Relaxed crystal structures

Na4CrO5 (P1), relaxed in r2SCAN+U:
{"group": "P1", "cell": {"a": 4.789, "b": 8.875, "c": 7.056, "alpha": 87.74, "beta": 90.29, "gamma": 74.48}, "sites": [["O", "1a", 0.581, 0.839, 0], ["Na", "1a", 0.4668, 1.0422, 0.2033], ["Na", "1a", 0.7175, 0.6128, 0.8472], ["Na", "1a", 0.6671, 0.6802, 0.254], ["Na", "1a", 0.0737, 0.8531, 0.9923], ["Cr", "1a", 0.2145, 0.73, 0.5644], ["O", "1a", 0.5529, 0.7362, 0.5567], ["O", "1a", 1.0196, 0.9059, 0.6114], ["O", "1a", 0.1895, 0.6078, 0.7424], ["O", "1a", 0.1394, 0.6687, 0.356], ["O", "1a", 0.3998, 0.1838, 0.4763], ["Na", "1a", 0.5174, -0.0234, 0.7047], ["Na", "1a", 0.2623, 0.3995, 0.2835], ["Na", "1a", 0.3069, 0.341, 0.7124], ["Na", "1a", 0.9079, 0.1655, 0.4819], ["Cr", "1a", 0.77, 0.2801, 1.0203], ["O", "1a", 0.4332, 0.2712, 1.0167], ["O", "1a", -0.0352, 0.1125, 0.1123], ["O", "1a", 0.7882, 0.4261, 0.1562], ["O", "1a", 0.8487, 0.3187, 0.7993]]}
